Relaxed structures from a DFT study of the aqueous equilibrium [Hf(C3H2O4)(OH)2(H2O)4] ⇌ [Hf(C3H2O4)(OH)3(H2O)]⁻ + 2 H2O + H⁺; ligand, in any protonation state: malonate

They can include metastable forms and fragments. Learned potentials proposed many of the starting structures.

A dissolved species (3 C, 8 H, 1 Hf and 8 O atoms, singlet), relaxed in B3LYP-D4 in a continuum of water:
20
pbc="F F F"
Hf 0.237 -0.667 -0.864
O -0.188 1.339 -0.289
C 0.053 2.084 0.743
O -0.209 3.29 0.771
C 0.647 1.407 1.974
C 1.733 0.369 1.725
O 1.528 -0.494 0.773
O 2.74 0.34 2.434
H -0.188 0.87 2.459
H 1.013 2.166 2.674
O -1.423 -0.448 -2.376
O -1.599 -0.967 0.495
O 1.513 -0.276 -2.329
O 0.253 -2.65 -0.849
H -1.279 0.117 -3.155
H -2.332 -0.283 -2.073
H -2.156 -1.76 0.434
H -2.182 -0.226 0.724
H 1.875 -0.854 -3.014
H -0.035 -3.357 -0.257

A dissolved species (3 C, 10 H, 1 Hf and 9 O atoms, singlet), relaxed in B3LYP-D4 in a continuum of water:
23
pbc="F F F"
Hf 0.292 0.163 -0.645
O -1.768 0.715 -0.408
C -2.596 0.86 0.576
O -3.771 1.204 0.408
C -2.069 0.62 1.983
C -1.151 -0.584 2.135
O -0.243 -0.748 1.23
O -1.269 -1.337 3.107
H -1.463 1.508 2.242
H -2.901 0.557 2.692
O 2.179 0.214 -2.027
O 0.406 -2.087 -1.082
O -0.335 0.243 -2.59
O 2.244 -0.405 0.519
O 0.758 2.045 -0.159
H 2.037 -0.586 1.452
H 2.875 -0.454 -1.916
H -1.285 0.363 -2.723
H 1.65 2.369 0.023
H 0.811 -2.683 -0.43
H 1.897 0.166 -2.956
H 2.979 0.231 0.521
H 0.723 -2.374 -1.954

A dissolved species (3 C, 6 H, 1 Hf and 7 O atoms, singlet), relaxed in B3LYP-D4 in a continuum of water:
17
pbc="F F F"
Hf 0.21 1.085 -0.031
O 0.934 -0.879 -0.034
C 0.412 -2.066 -0.173
O 1.104 -3.073 -0.311
C -1.105 -2.182 -0.109
C -1.921 -1.106 -0.812
O -1.501 0.124 -0.704
O -2.951 -1.398 -1.415
H -1.415 -3.171 -0.464
H -1.371 -2.112 0.963
O 0.456 2.292 -1.57
O -0.57 1.846 1.605
O 2.335 1.433 0.592
H 2.636 2.344 0.755
H -0.436 2.726 1.986
H 0.444 3.261 -1.557
H 2.738 0.875 1.279

A dissolved species (3 C, 8 H, 1 Hf and 8 O atoms, singlet), relaxed in B3LYP-D4 in a continuum of water:
20
pbc="F F F"
Hf -0.901 -0.4 -0.271
O 0.314 1.107 0.627
C 1.483 1.151 1.183
O 2.051 2.211 1.462
C 2.137 -0.178 1.547
C 2.03 -1.303 0.526
O 0.885 -1.471 -0.066
O 2.994 -2.04 0.314
H 1.612 -0.537 2.451
H 3.188 -0.017 1.811
O -1.838 -0.986 1.373
O -1.667 -1.642 -1.611
O -0.129 0.714 -2.128
O -2.49 1.192 -0.467
H -0.573 0.656 -2.989
H -1.489 -1.995 -2.491
H -2.614 -1.549 1.49
H -2.928 1.518 0.337
H -2.326 1.967 -1.031
H 0.26 1.601 -2.067

A dissolved species (3 C, 12 H, 1 Hf and 10 O atoms, singlet), relaxed in B3LYP-D4 in a continuum of water:
26
pbc="F F F"
Hf -0.694 -0.174 0.221
O 1.362 -1.052 0.202
C 2.406 -0.869 -0.525
O 3.453 -1.52 -0.379
C 2.323 0.182 -1.627
C 1.668 1.491 -1.212
O 0.551 1.42 -0.57
O 2.198 2.57 -1.511
H 1.689 -0.249 -2.422
H 3.318 0.371 -2.045
O -2.073 0.994 -1.323
O -0.634 -2.305 1.209
O -0.883 -1.3 -1.458
O -2.55 -0.414 1.076
O -1.351 1.928 1.164
O 0.245 0.15 2.318
H -2.978 1.084 -0.982
H -2.147 0.415 -2.101
H 0.294 -2.6 1.216
H -0.943 -2.359 2.128
H -0.309 -2.073 -1.549
H -2.894 -1.306 1.218
H -2.303 1.984 1.342
H -1.126 2.694 0.611
H 0.209 1.074 2.615
H 1.171 -0.134 2.387

A dissolved species (3 C, 10 H, 1 Hf and 9 O atoms, singlet), relaxed in B3LYP-D4 in a continuum of water:
23
pbc="F F F"
Hf 0.849 1.729 -0.144
O -1.925 -1.451 -0.82
C -2.172 -1.918 0.281
O -3.291 -2.587 0.533
C -1.278 -1.829 1.495
C 0.022 -1.114 1.179
O -0.057 0.162 1.056
O 1.071 -1.764 1.021
H -1.832 -1.287 2.278
H -1.09 -2.85 1.859
O -0.813 2.849 -0.323
O 1.58 2.621 1.495
O 2.488 0.117 -0.17
O -0.098 0.379 -1.793
O 1.957 2.563 -1.592
H -1.466 2.752 -1.03
H 2.876 -0.136 -1.022
H 2.788 2.233 -1.959
H 2.315 3.248 1.54
H 0.508 -0.066 -2.406
H -3.846 -2.625 -0.27
H -0.724 -0.313 -1.468
H 2.137 -0.715 0.259

A dissolved species (3 C, 14 H, 1 Hf and 11 O atoms, singlet), relaxed in B3LYP-D4 in a continuum of water:
29
pbc="F F F"
Hf 0.781 0.694 0.656
O -2.338 -3.228 -2.361
C -1.748 -2.236 -1.887
O -0.486 -2.169 -1.71
C -2.635 -1.038 -1.484
C -1.879 0.222 -1.132
O -1.206 0.189 -0.034
O -1.9 1.217 -1.883
H -3.347 -0.845 -2.297
H -3.207 -1.363 -0.6
O 0.501 2.209 1.977
O 2.225 -0.141 2.306
O -0.428 -0.156 2.556
O 1.058 0.005 -1.603
O 0.766 -1.633 0.632
O 2.621 1.306 0.035
O 0.142 2.47 -0.715
H 0.577 3.104 1.619
H 2.952 0.444 2.575
H 1.751 -0.378 3.122
H -0.939 0.56 2.968
H -1.067 -0.856 2.346
H 0.524 -0.808 -1.812
H 1.983 -0.203 -1.801
H 1.633 -2.067 0.626
H 0.271 -1.97 -0.161
H 3.184 1.774 0.667
H -0.634 2.175 -1.27
H 0.845 2.72 -1.335

A dissolved species with 12 outer waters (3 C, 32 H, 1 Hf and 20 O atoms, singlet), relaxed in B3LYP-D4 in a continuum of water:
56
pbc="F F F"
Hf 0.507 -0.268 1.219
O 0.2 1.863 0.935
C 0.688 2.909 1.513
O 0.867 3.976 0.907
C 1.01 2.804 2.994
C 1.84 1.597 3.42
O 1.59 0.46 2.84
O 2.684 1.712 4.308
H 0.041 2.705 3.518
H 1.494 3.722 3.344
O -0.813 -0.351 -0.586
O -1.464 -0.194 2.226
O 2.029 -0.348 -0.088
O 0.538 -2.217 1.697
H -0.474 0.175 -1.398
H -1.729 -0.066 -0.436
H -2.012 -1.026 2.333
H -2.107 0.567 2.113
H 2.082 -1.075 -0.74
H -0.15 -2.9 1.561
O 1.117 3.334 -1.775
H 1.093 4.129 -2.327
H 0.952 3.636 -0.848
O 2.019 -2.635 -1.88
H 1.052 -2.81 -1.869
H 2.35 -3.074 -1.06
O 3.295 1.532 -1.586
H 2.63 2.244 -1.701
H 2.863 0.909 -0.949
O 2.293 -0.293 -3.487
H 2.286 -1.124 -2.966
H 2.789 0.343 -2.921
O -2.69 1.53 -2.88
H -3.207 0.712 -2.83
H -1.758 1.234 -2.983
O -3.165 1.812 1.901
H -2.922 2.17 1.006
H -4.078 1.497 1.817
O -2.153 2.743 -0.419
H -2.387 2.288 -1.26
H -1.264 2.414 -0.178
O 0.001 0.965 -2.641
H 0.368 1.832 -2.341
H 0.766 0.477 -3.041
O -2.902 -2.416 2.482
H -2.475 -3.064 1.872
H -3.804 -2.301 2.146
O -1.43 -4.046 0.865
H -1.254 -3.798 -0.075
H -1.357 -5.011 0.915
O -0.763 -2.975 -1.567
H -0.885 -2.04 -1.286
H -1.329 -3.091 -2.345
O 2.68 -3.57 0.637
H 2.526 -4.508 0.824
H 1.926 -3.092 1.071

A dissolved species with 12 outer waters (3 C, 32 H, 1 Hf and 20 O atoms, singlet), relaxed in B3LYP-D4 in a continuum of water:
56
pbc="F F F"
Hf 0.429 1.011 0.037
O 0.315 2.927 0.924
C 0.71 3.472 2.032
O 0.63 4.685 2.243
C 1.248 2.549 3.121
C 2.129 1.385 2.691
O 1.854 0.79 1.58
O 3.052 1.008 3.427
H 0.361 2.091 3.597
H 1.764 3.138 3.888
O -1.191 1.302 -1.404
O -1.366 0.656 1.369
O 1.66 1.484 -1.466
O 0.373 -1.015 -0.113
H -1.095 1.992 -2.093
H -2.067 0.809 -1.475
H -1.766 -0.245 1.313
H -2.083 1.347 1.266
H 1.726 0.905 -2.262
H -0.398 -1.459 0.294
O -3.366 -0.114 -1.598
H -3.036 -1.046 -1.631
H -3.901 -0.062 -0.791
O -0.252 -3.713 2.336
H -0.353 -4.652 2.121
H 0.609 -3.447 1.926
O -2.027 -2.005 1.096
H -1.481 -2.685 1.561
H -2.234 -2.373 0.21
O -0.046 3.461 -2.605
H 0.731 2.93 -2.32
H 0.125 3.726 -3.521
O 2.025 -2.796 1.066
H 2.715 -2.372 1.63
H 1.528 -2.049 0.645
O 1.728 -0.264 -3.649
H 1.191 0.069 -4.384
H 1.234 -1.048 -3.308
O 2.11 -4.247 -1.299
H 2.217 -3.772 -0.441
H 2.995 -4.256 -1.694
O 3.934 -1.526 2.641
H 3.639 -0.627 2.926
H 4.14 -1.995 3.463
O 0.355 -2.347 -2.408
H 0.387 -1.789 -1.582
H 0.955 -3.094 -2.179
O -3.071 2.676 1.029
H -2.697 3.283 0.343
H -3.95 2.434 0.7
O -2.301 -2.647 -1.628
H -1.386 -2.659 -2.002
H -2.779 -3.37 -2.062
O -2.008 4.484 -0.791
H -1.323 4.173 -1.42
H -2.69 4.891 -1.347

A dissolved species with 12 outer waters (3 C, 34 H, 1 Hf and 21 O atoms, singlet), relaxed in B3LYP-D4 in a continuum of water:
59
pbc="F F F"
Hf -0.02 0.422 -0.696
O -2.188 0.809 -0.788
C -3.116 0.965 0.093
O -4.299 1.167 -0.228
C -2.726 0.925 1.56
C -1.763 -0.189 1.921
O -0.842 -0.477 1.079
O -1.857 -0.761 3.023
H -2.194 1.869 1.773
H -3.615 0.886 2.197
O 2.029 0.264 -1.744
O -0.252 -1.69 -1.331
O -0.311 1.014 -2.664
O 1.685 -0.067 0.777
O 0.296 2.292 0.014
H 1.387 -0.095 1.725
H 2.676 -0.364 -1.387
H -1.218 0.994 -3.026
H 0.155 3.034 -0.603
H -0.127 -2.443 -0.674
H 2.027 0.147 -2.727
H 2.46 0.563 0.768
H 0.046 -2.017 -2.226
O 2.799 -2.62 0.765
H 3.646 -2.705 0.303
H 2.501 -1.692 0.626
O -3.073 0.964 -3.423
H -3.023 0.877 -2.446
H -3.352 0.09 -3.735
O 0.25 -3.661 0.353
H -0.092 -3.505 1.269
H 1.21 -3.472 0.435
O 1.04 0.147 3.43
H 0.91 1.117 3.26
H 0.144 -0.205 3.569
O 0.52 -2.516 -3.758
H 0.912 -1.692 -4.13
H 1.253 -3.148 -3.707
O 3.73 1.655 0.805
H 3.918 1.971 -0.093
H 4.561 1.252 1.103
O 2.244 -2.444 3.523
H 2.567 -2.576 2.606
H 2.03 -1.492 3.564
O 1.407 0.007 -4.345
H 1.691 0.553 -5.093
H 0.656 0.488 -3.885
O -0.433 -3.191 2.997
H -0.913 -2.333 3.036
H 0.488 -2.971 3.264
O 0.623 2.72 2.654
H 0.524 2.616 1.668
H 1.391 3.297 2.774
O -0.07 3.766 -2.486
H -0.111 2.791 -2.648
H 0.796 4.038 -2.823
O -6.303 1.507 1.638
H -7.088 1.733 1.118
H -5.586 1.387 0.971

A dissolved species with 12 outer waters (3 C, 34 H, 1 Hf and 21 O atoms, singlet), relaxed in B3LYP-D4 in a continuum of water:
59
pbc="F F F"
Hf 0.033 0.307 0.54
O -1.872 1.162 1.071
C -2.518 1.388 2.159
O -3.608 1.983 2.164
C -1.898 0.956 3.478
C -1.032 -0.289 3.464
O -0.498 -0.665 2.361
O -0.819 -0.904 4.527
H -1.231 1.782 3.789
H -2.67 0.868 4.252
O 1.699 0.631 -1.01
O 0.135 -1.856 -0.031
O -0.978 0.393 -1.278
O 2.037 -0.341 1.522
O 0.665 2.141 1.174
H 1.942 -0.863 2.357
H 2.462 0.007 -0.941
H -1.906 0.12 -1.235
H 1.617 2.304 1.229
H 0.512 -2.515 0.62
H 1.401 0.57 -1.948
H 2.629 -0.862 0.935
H 0.552 -2.063 -0.912
O -2.055 -0.207 6.904
H -1.612 -0.454 6.059
H -1.717 -0.841 7.553
O -1.576 3.01 -1.915
H -1.334 2.084 -1.665
H -1.162 3.565 -1.21
O -0.318 -1.619 -5.393
H -0.079 -0.94 -4.714
H -1.271 -1.508 -5.536
O 1.106 -3.641 1.714
H 1.386 -3.115 2.5
H 1.919 -4.045 1.377
O 3.395 -1.461 -0.604
H 4.324 -1.51 -0.874
H 2.876 -1.973 -1.266
O 0.394 -3.99 -4.218
H 0.103 -3.191 -4.725
H 1.034 -4.437 -4.793
O -0.003 2.844 -4.182
H 0.766 3.426 -4.087
H -0.557 3.018 -3.379
O 1.707 -1.904 3.779
H 0.853 -1.648 4.199
H 2.345 -2.033 4.497
O -4.115 3.017 -0.468
H -3.267 2.997 -0.957
H -3.908 2.644 0.417
O 0.45 0.209 -3.468
H 0.393 1.121 -3.842
H -0.241 0.208 -2.745
O 1.447 -2.309 -2.342
H 1.288 -1.491 -2.85
H 1.144 -3.032 -2.946
O -0.512 4.368 0.231
H -0.048 3.573 0.615
H 0.191 5.007 0.047

A dissolved species with 12 outer waters (3 C, 36 H, 1 Hf and 22 O atoms, singlet), relaxed in B3LYP-D4 in a continuum of water:
62
pbc="F F F"
Hf -0.082 0.288 0.432
O -0.395 2.359 0.922
C -0.052 3.486 0.406
O -0.861 4.415 0.243
C 1.409 3.668 0.033
C 2.043 2.5 -0.709
O 1.591 1.326 -0.509
O 3.009 2.715 -1.472
H 1.555 4.596 -0.531
H 1.969 3.764 0.982
O 1.799 -0.128 1.623
O -0.492 0.447 2.755
O -0.826 0.531 -1.494
O -2.387 0.604 0.69
O -0.815 -1.657 0.854
O 1.211 -1.279 -0.836
H 1.801 -0.873 2.276
H 2.65 -0.223 1.119
H -0.595 -0.427 3.192
H -1.296 0.956 3.016
H -0.151 0.457 -2.198
H -2.741 1.444 0.278
H -2.953 -0.149 0.408
H -0.287 -2.367 0.462
H 1.946 -0.813 -1.278
H 0.72 -1.748 -1.564
O 1.894 -2.326 3.222
H 2.395 -2.289 4.05
H 0.946 -2.437 3.473
O 3.48 0.122 -2.297
H 3.415 1.087 -2.075
H 4.224 0.032 -2.911
O -0.794 -2.222 3.421
H -0.93 -2.145 2.431
H -1.562 -2.682 3.788
O -3.273 2.962 -0.251
H -3.1 2.818 -1.212
H -2.531 3.543 0.03
O -2.518 -1.348 -2.468
H -2.974 -1.708 -1.681
H -1.968 -0.609 -2.092
O -0.082 -2.429 -2.898
H -1.045 -2.207 -2.789
H -0.03 -3.379 -3.083
O 4.165 -0.676 0.364
H 4.038 -0.434 -0.579
H 3.921 -1.624 0.41
O 2.737 -3.165 0.64
H 2.121 -2.603 0.124
H 2.482 -2.995 1.571
O 0.985 0.075 -3.766
H 1.871 0.088 -3.35
H 0.693 -0.854 -3.675
O -3.356 -1.92 0.138
H -2.418 -1.994 0.474
H -3.915 -2.413 0.756
O -2.896 1.683 3.244
H -3.442 1.183 3.87
H -3.061 1.269 2.372
O -2.406 2.299 -2.759
H -3.013 1.769 -3.297
H -1.824 1.635 -2.295

A dissolved species with 12 outer waters (3 C, 36 H, 1 Hf and 22 O atoms, singlet), relaxed in B3LYP-D4 in a continuum of water:
62
pbc="F F F"
Hf -0.659 -0.139 0.172
O -1.007 1.971 0.542
C -0.341 3.063 0.469
O -0.795 4.15 0.876
C 1.073 3.031 -0.087
C 1.347 2.038 -1.202
O 0.745 0.918 -1.195
O 2.192 2.329 -2.081
H 1.378 4.039 -0.389
H 1.723 2.731 0.755
O 1.343 -0.069 1.19
O -0.885 0.236 2.571
O -1.628 -0.246 -1.647
O -2.935 0.055 0.592
O -1.094 -2.013 0.984
O 0.7 -1.71 -0.95
H 1.457 -0.703 1.948
H 2.158 -0.182 0.63
H -0.845 -0.623 3.021
H -1.748 0.646 2.841
H -1.034 -0.21 -2.41
H -3.204 0.527 1.418
H -3.396 -0.815 0.599
H -0.475 -2.725 0.778
H 1.32 -1.212 -1.508
H 0.218 -2.327 -1.571
O -3.607 -2.624 0.545
H -4.053 -3.086 1.27
H -2.638 -2.555 0.797
O 3.171 -0.161 -2.911
H 2.809 0.74 -2.748
H 2.449 -0.639 -3.377
O 3.617 -0.585 -0.188
H 3.558 -1.542 -0.005
H 3.483 -0.504 -1.163
O 1.822 -2.003 3.002
H 2.068 -2.591 2.248
H 1.008 -2.384 3.365
O -3.011 4.033 2.439
H -3.753 4.391 1.927
H -2.228 4.079 1.827
O -3.045 -2.445 -2.219
H -2.598 -1.576 -2.013
H -3.377 -2.73 -1.343
O -0.526 -3.258 -2.731
H -0.377 -4.215 -2.702
H -1.5 -3.114 -2.578
O 3.465 4.762 -2.177
H 3.01 3.887 -2.137
H 4.12 4.667 -2.884
O 2.518 -3.148 0.606
H 2.601 -4.079 0.353
H 1.808 -2.774 0.036
O 1.023 -1.424 -4.222
H 0.482 -2.121 -3.792
H 1.216 -1.762 -5.109
O -3.273 1.41 2.907
H -3.919 1.238 3.607
H -3.234 2.398 2.775
O 0.739 2.292 3.674
H 0.228 1.565 3.26
H 0.337 3.099 3.32

A dissolved species (3 C, 7 H, 1 Hf and 8 O atoms, charge -1, singlet), relaxed in B3LYP-D4 in a continuum of water:
19
pbc="F F F"
Hf 1.218 -0.116 0.551
O 0.169 1.079 -0.92
C -0.868 0.943 -1.675
O -1.139 1.729 -2.592
C -1.807 -0.223 -1.383
C -1.147 -1.568 -1.098
O -0.119 -1.575 -0.318
O -1.627 -2.6 -1.587
H -2.534 -0.329 -2.195
H -2.363 0.048 -0.466
O 2.051 1.603 1.22
O 2.73 -0.767 -0.609
O -0.722 0.435 1.79
O 1.58 -1.262 2.177
H -0.571 0.728 2.703
H 0.983 -1.423 2.919
H 1.908 2.48 0.841
H 3.558 -0.287 -0.749
H -1.3 1.106 1.392

A dissolved species (3 C, 9 H, 1 Hf and 9 O atoms, charge -1, singlet), relaxed in B3LYP-D4 in a continuum of water:
22
pbc="F F F"
Hf -1.301 1.223 -0.113
O -0.675 -0.806 0.312
C 0.174 -1.656 -0.152
O 0.441 -1.753 -1.369
C 0.898 -2.511 0.858
C 2.142 -1.811 1.451
O 2.344 -0.584 1.193
O 2.889 -2.517 2.166
H 1.226 -3.453 0.397
H 0.229 -2.75 1.699
O -3.167 0.684 -0.633
O 0.908 1.386 0.324
O -0.583 0.523 -2.202
O -1.155 3.069 -0.912
O -1.803 1.731 1.763
H -3.477 0.371 -1.493
H 1.472 0.607 0.642
H 1.48 2.141 0.127
H -0.151 -0.375 -2.085
H 0.057 1.088 -2.662
H -0.729 3.292 -1.75
H -1.22 2.101 2.439

A dissolved species (3 C, 5 H, 1 Hf and 7 O atoms, charge -1, singlet), relaxed in B3LYP-D4 in a continuum of water:
16
pbc="F F F"
Hf -0.219 1.109 0.852
O -1.168 0.107 -0.792
C -0.928 -0.908 -1.555
O -1.641 -1.206 -2.52
C 0.268 -1.784 -1.2
C 1.522 -1.063 -0.727
O 1.377 -0.098 0.128
O 2.631 -1.429 -1.129
H -0.061 -2.419 -0.356
H 0.51 -2.444 -2.04
O -1.565 0.32 2.105
O 1.084 1.868 2.172
O -0.808 2.893 0.137
H -1.47 2.96 -0.566
H -1.518 0.46 3.061
H 1.985 1.636 2.43

A dissolved species (3 C, 7 H, 1 Hf and 8 O atoms, charge -1, singlet), relaxed in B3LYP-D4 in a continuum of water:
19
pbc="F F F"
Hf 1.195 -0.102 0.63
O 0.433 0.838 -1.172
C -0.588 0.699 -1.945
O -0.7 1.291 -3.028
C -1.718 -0.211 -1.47
C -1.299 -1.53 -0.829
O -0.337 -1.497 0.031
O -1.903 -2.571 -1.121
H -2.414 -0.402 -2.294
H -2.261 0.354 -0.692
O 2.121 1.642 1.059
O 2.693 -1.091 -0.28
O -0.699 0.979 1.554
O 1.381 -1.01 2.431
H -1.491 0.428 1.666
H 0.706 -1.054 3.121
H 1.981 2.492 0.622
H 3.459 -0.67 -0.693
H -0.559 1.415 2.41

A dissolved species (3 C, 9 H, 1 Hf and 9 O atoms, charge -1, singlet), relaxed in B3LYP-D4 in a continuum of water:
22
pbc="F F F"
Hf 1.208 0.235 -1.176
O 0.234 -0.985 0.326
C -0.301 -0.826 1.488
O 0.153 -0.033 2.339
C -1.558 -1.613 1.762
C -2.82 -0.974 1.14
O -2.696 0.053 0.403
O -3.911 -1.522 1.413
H -1.464 -2.625 1.339
H -1.724 -1.705 2.844
O -0.781 1.29 -0.836
O 1.666 1.955 -2.128
O 1.781 1.354 0.784
O 3.001 -0.665 -1.049
O 0.527 -0.879 -2.7
H 3.655 -0.497 -0.357
H 2.564 2.16 -2.424
H 0.327 -0.586 -3.599
H 1.599 2.307 0.797
H -1.186 1.814 -1.544
H -1.519 0.797 -0.347
H 1.244 0.946 1.526

A dissolved species (3 C, 7 H, 1 Hf and 8 O atoms, charge -1, singlet), relaxed in B3LYP-D4 in a continuum of water:
19
pbc="F F F"
Hf 0.778 -0.579 0.126
O -1.157 -0.918 0.918
C -2.281 -0.272 0.963
O -3.215 -0.618 1.693
C -2.438 0.927 0.038
C -1.27 1.911 0.005
O -0.081 1.417 -0.025
O -1.501 3.128 -0.024
H -2.524 0.521 -0.987
H -3.368 1.457 0.271
O 2.746 0.244 -0.689
O 1.216 -2.559 0.284
O 0.421 -0.714 -1.887
O 1.731 -0.125 1.86
H 2.58 0.276 2.08
H 0.913 -1.279 -2.497
H 0.887 -3.21 -0.351
H 3.56 0.272 -0.161
H 3.003 0.121 -1.617

A dissolved species (3 C, 5 H, 1 Hf and 7 O atoms, charge -1, singlet), relaxed in B3LYP-D4 in a continuum of water:
16
pbc="F F F"
Hf 0.884 0.761 -0.523
O -0.211 0.593 1.324
C -1.066 -0.226 1.841
O -1.422 -0.172 3.024
C -1.676 -1.272 0.913
C -0.713 -1.966 -0.041
O 0.148 -1.225 -0.668
O -0.791 -3.185 -0.219
H -2.224 -2.019 1.498
H -2.406 -0.734 0.28
O 1.504 0.489 -2.426
O 2.618 1.035 0.43
O -0.058 2.51 -0.819
H 1.855 1.206 -2.973
H 3.461 1.164 -0.028
H 0.097 3.041 -1.613

A dissolved species (3 C, 9 H, 1 Hf and 9 O atoms, charge -1, singlet), relaxed in B3LYP-D4 in a continuum of water:
22
pbc="F F F"
Hf -0.473 -0.493 -1.534
O 0.13 -0.871 0.518
C -0.074 -0.347 1.677
O -1.167 0.156 2.012
C 1.106 -0.302 2.616
C 2.013 0.925 2.366
O 2.921 1.126 3.203
O 1.8 1.652 1.347
H 0.765 -0.265 3.659
H 1.729 -1.199 2.484
O -2.228 0.508 -0.369
O 1.248 -1.127 -2.351
O 0.578 1.433 -0.934
O -1.272 0.539 -3.075
O -1.515 -2.203 -1.641
H -3.109 0.135 -0.525
H -2.028 0.394 0.607
H 1.415 -2.022 -2.678
H 1.019 1.507 -0.026
H 0.219 2.302 -1.166
H -0.841 0.571 -3.94
H -2.235 -2.419 -2.249

A dissolved species with 12 outer waters (3 C, 31 H, 1 Hf and 20 O atoms, charge -1, singlet), relaxed in B3LYP-D4 in a continuum of water:
55
pbc="F F F"
Hf 0.195 -0.118 -0.876
O -0.84 1.124 -2.292
C -1.879 0.97 -3.04
O -2.727 1.861 -3.195
C -2.028 -0.37 -3.744
C -1.939 -1.579 -2.819
O -1.063 -1.559 -1.881
O -2.689 -2.551 -3.012
H -1.183 -0.463 -4.45
H -2.962 -0.404 -4.314
O 0.959 1.583 -0.008
O 1.847 -0.555 -1.931
O -1.693 0.281 0.377
O 0.552 -1.493 0.602
H -1.453 0.512 1.321
H -0.133 -1.752 1.235
H 0.351 2.296 0.274
H 2.744 -0.529 -1.523
H -2.278 1.02 0.054
O 2.922 -1.312 1.779
H 3.154 -2.117 2.264
H 2.033 -1.487 1.352
O -2.784 -4.129 -0.751
H -2.702 -3.621 -1.596
H -1.938 -4.595 -0.662
O 1.489 -2.199 -4.08
H 0.677 -2.685 -3.874
H 1.63 -1.613 -3.292
O 1.784 1.116 2.555
H 2.237 0.245 2.511
H 1.528 1.279 1.609
O -3.109 2.45 -0.401
H -2.95 2.491 -1.366
H -2.415 3.003 0.014
O -3.028 -2.084 1.12
H -2.899 -2.818 0.474
H -2.618 -1.294 0.71
O -0.964 3.35 1.163
H -1.104 2.758 1.924
H -0.75 4.214 1.547
O 4.243 -0.323 -0.5
H 4.103 0.649 -0.395
H 3.88 -0.711 0.327
O -1.67 -1.83 3.476
H -2.137 -2.042 2.628
H -0.896 -2.413 3.493
O -0.987 0.79 2.909
H -1.193 -0.125 3.22
H -0.003 0.848 2.902
O 3.571 2.36 -0.255
H 2.606 2.136 -0.217
H 3.786 2.622 0.666
O 3.93 2.84 2.511
H 3.649 3.717 2.811
H 3.141 2.258 2.645

A dissolved species with 12 outer waters (3 C, 31 H, 1 Hf and 20 O atoms, charge -1, singlet), relaxed in B3LYP-D4 in a continuum of water:
55
pbc="F F F"
Hf 0.775 -0.8 -0.106
O -0.387 0.236 -1.659
C -1.596 0.216 -2.057
O -1.988 0.903 -3.029
C -2.618 -0.621 -1.302
C -2.159 -1.948 -0.719
O -0.965 -2.036 -0.255
O -2.964 -2.894 -0.665
H -3.508 -0.778 -1.921
H -2.928 -0.005 -0.437
O 2.062 0.776 -0.143
O 1.683 -1.926 -1.555
O -0.497 0.46 1.24
O 1.373 -1.835 1.532
H -1.253 0.079 1.764
H 2.128 -1.544 2.085
H 1.856 1.61 -0.621
H 2.537 -1.684 -1.938
H -0.673 1.422 1.032
O 4.577 -0.165 0.332
H 5.214 0.566 0.331
H 3.711 0.247 0.077
O -0.737 3.05 0.714
H -0.069 3.161 -0.001
H -0.284 3.351 1.538
O 0.581 3.523 3.093
H 0.995 4.388 3.233
H 1.332 2.902 2.908
O -0.069 -2.588 -3.558
H -0.063 -3.555 -3.605
H 0.572 -2.369 -2.835
O -2.023 -4.716 1.19
H -2.388 -4.11 0.498
H -2.8 -5.118 1.608
O -2.38 -0.81 2.642
H -1.816 -1.613 2.82
H -2.569 -0.43 3.512
O -0.139 2.812 -3.675
H -0.641 3.598 -3.935
H -0.823 2.119 -3.483
O -4.572 0.917 -3.982
H -3.648 0.903 -3.634
H -4.536 1.51 -4.747
O 1.178 3.149 -1.315
H 1.743 3.933 -1.385
H 0.722 3.063 -2.193
O -0.728 -2.934 2.922
H -1.141 -3.594 2.318
H 0.057 -2.58 2.43
O 3.641 -0.764 2.849
H 4.254 -1.245 3.424
H 4.124 -0.608 2
O 2.576 1.839 2.363
H 2.917 1.053 2.833
H 2.353 1.485 1.467

A dissolved species with 12 outer waters (3 C, 33 H, 1 Hf and 21 O atoms, charge -1, singlet), relaxed in B3LYP-D4 in a continuum of water:
58
pbc="F F F"
Hf -1.358 0.48 0.093
O -0.781 -1.491 0.791
C 0.008 -2.43 0.417
O 0.118 -2.785 -0.779
C 0.879 -3.072 1.474
C 2.268 -2.416 1.51
O 2.368 -1.185 1.227
O 3.246 -3.138 1.83
H 0.993 -4.144 1.274
H 0.426 -2.938 2.468
O -3.152 -0.11 -0.652
O 0.755 0.844 0.806
O -0.39 -0.343 -1.797
O -1.144 2.32 -0.76
O -2.108 1.013 1.893
H -3.259 -0.662 -1.44
H 1.343 0.048 0.976
H 1.254 1.498 0.248
H -0.218 -1.309 -1.667
H 0.459 0.04 -2.15
H -1.736 2.638 -1.48
H -1.519 1.492 2.505
O -1.275 4.304 1.072
H -0.9 5.118 0.706
H -1.188 3.619 0.355
O 3.191 -5.869 1.663
H 3.195 -4.883 1.729
H 4.083 -6.097 1.361
O 3.622 -1.078 -1.284
H 3.291 -1.97 -1.554
H 3.242 -0.969 -0.385
O -4.77 2.18 -0.852
H -4.514 2.61 -0.001
H -4.274 1.33 -0.826
O 1.559 2.731 -0.95
H 1.819 2.095 -1.654
H 0.573 2.753 -1.013
O 0.051 2.696 2.964
H -0.351 3.365 2.366
H 0.481 2.07 2.35
O -2.986 3.233 -2.632
H -3.028 4.201 -2.636
H -3.72 2.943 -2.031
O -5.149 -0.788 1.15
H -4.431 -0.546 0.519
H -5.712 -0.001 1.182
O -3.839 3.153 1.585
H -3.131 3.804 1.408
H -3.32 2.327 1.744
O 2.549 -3.562 -1.796
H 1.649 -3.384 -1.431
H 2.403 -3.793 -2.725
O 1.988 0.584 -2.645
H 2.646 -0.023 -2.204
H 2.193 0.568 -3.591
O 5.594 -2.447 0.48
H 5.188 -1.941 -0.248
H 4.818 -2.684 1.036
